Tetragonal Mg2YIn5O2 from first principles

Mg2YIn5O2 was modelled from MgSc3O (Pm-3m; itself a constructed crystal) by replacing Sc by Y, then replacing 83.3% of the Y by In in an ordered pattern.

We optimised the atoms and lattice with plane-wave r2SCAN in our DFT code, keeping the symmetry. For comparison we relaxed it with the hybrid HSE06 (our DFT code) and the machine-learned potential MACE-MPA-0.

Computing times, on virtual CPUs of a shared AMD EPYC server
Method | k-points | One run
r2SCAN (our DFT code) | 7×7×7 | 74 s on 1 CPU
r2SCAN+rVV10 (VASP) | 7×7×7 | not given
HSE06 (our DFT code) | 7×7×7 | 55 s on 12 CPUs
MACE-MPA-0 | n/a | under 1 s on 1 CPU
One run is the wall time to compute the 10-atom cell from scratch, at fixed geometry with those k-points, plus any analysis of its bands, orbitals and charges, which differs between methods.

A machine-learned potential finds that this structure, once disturbed, distorts and gains at least 227 meV per atom. HSE06 tends to make a metal's bands too wide and its moments too large, so a GGA is often nearer to measurement. The density of states is a broadened average over interpolated bands, and can be 20% or more from the value at the Fermi level itself.

The crystal is tetragonal (I4/mmm). Its primitive cell in extended XYZ format, in Å:
10
Lattice="-0.3104 0 6.7532 -3.2214 -4.9947 -3.2214 3.2214 -4.9947 3.2214" pbc="T T T"
O -0.252 -2.497 3.279
O -0.058 -7.492 3.474
Mg 0 0 0
Mg 0 -4.995 0
Y -1.766 -2.497 1.766
In 1.456 -2.497 4.987
In -1.611 -2.497 -1.611
In 1.611 -2.497 1.611
In -0.155 -4.995 3.377
In -0.155 0 3.377

At 0 K, r2SCAN finds it unstable, with imaginary vibration at the zone centre (down to 212i cm⁻¹).

Method | Formation energy (eV/atom) | Volume per atom (Å³) | Bulk modulus (GPa) | Density of states within 0.4 eV of E_F (states/eV per atom)
r2SCAN | −0.565 | 22.73 | n/a | 0.39
HSE06 | −0.489 | 23.10 | n/a | 0.35
MACE-MPA-0 | −0.603 | 22.17 | 33 | n/a

It has no band gap in r2SCAN. It has none in HSE06 either.